Relaxed crystal structures

LiVO(PO4) (Pnma), relaxed in r2SCAN:
{"group": "Pnma", "cell": {"a": 7.381, "b": 6.293, "c": 7.207}, "sites": [["Li", "4a", 0, 0, 0], ["V", "4c", 0.1717, 0.25, 0.2793], ["P", "4c", 0.3743, 0.25, 0.8744], ["O", "4c", 0.0463, 0.25, 0.5093], ["O", "4c", 0.2034, 0.25, 0.9989], ["O", "4c", 0.3857, 0.25, 0.3416], ["O", "8d", 0.1286, 0.5553, 0.245]]}

CaFeO(PO4) (C2/c), relaxed in HSE06:
{"group": "C2/c", "cell": {"a": 6.626, "b": 8.764, "c": 6.837, "beta": 112.19}, "sites": [["Ca", "4e", 0, 0.1724, 0.75], ["Fe", "4b", 0, 0.5, 0], ["P", "4e", 0, 0.1754, 0.25], ["O", "4e", 0, 0.5737, 0.25], ["O", "8f", 0.1674, 0.0699, 0.4108], ["O", "8f", 0.1054, 0.2762, 0.1289]]}

NaReO(PO4) (C2/c), relaxed in r2SCAN:
{"group": "C2/c", "cell": {"a": 6.681, "b": 8.543, "c": 7.288, "beta": 115.81}, "sites": [["Na", "4e", 0, 0.171, 0.75], ["Re", "4b", 0, 0.5, 0], ["P", "4e", 0, 0.1821, 0.25], ["O", "4e", 0, 0.5669, 0.25], ["O", "8f", 0.1777, 0.0733, 0.4038], ["O", "8f", 0.1013, 0.2831, 0.1352]]}

NiCrO(PO4) (Pnma), relaxed in r2SCAN:
{"group": "Pnma", "cell": {"a": 7.184, "b": 6.355, "c": 7.358}, "sites": [["Ni", "4a", 0, 0, 0], ["Cr", "4c", 0.1459, 0.25, 0.274], ["P", "4c", 0.3798, 0.25, 0.8687], ["O", "4c", 0.0552, 0.25, 0.5188], ["O", "4c", 0.2028, 0.25, 0.992], ["O", "4c", 0.3997, 0.25, 0.3559], ["O", "8d", 0.1308, 0.5577, 0.2424]]}

KTcO(PO4) (Fdd2), relaxed in r2SCAN:
{"group": "Fdd2", "cell": {"a": 11.803, "b": 10.343, "c": 15.947}, "sites": [["K", "16b", 0.0862, 0.6932, 0.088], ["Tc", "16b", 0.1018, 0.0013, -0.0241], ["P", "8a", 0, 0, 0.159], ["P", "8a", 0, 0, 0.7919], ["O", "16b", -0.0006, 0.1445, -0.0243], ["O", "16b", 0.105, -0.0231, 0.1032], ["O", "16b", 0.1056, 0.0186, 0.8484], ["O", "16b", 0.2363, 0.1313, -0.0154], ["O", "16b", 0.2365, 0.8683, 0.9671]]}

AgTcO(PO4) (C2/c), relaxed in r2SCAN:
{"group": "C2/c", "cell": {"a": 6.801, "b": 8.642, "c": 7.289, "beta": 116.57}, "sites": [["Ag", "4e", 0, 0.1714, 0.75], ["Tc", "4b", 0, 0.5, 0], ["P", "4e", 0, 0.1836, 0.25], ["O", "4e", 0, 0.5671, 0.25], ["O", "8f", 0.182, 0.0763, 0.4008], ["O", "8f", 0.092, 0.2846, 0.131]]}
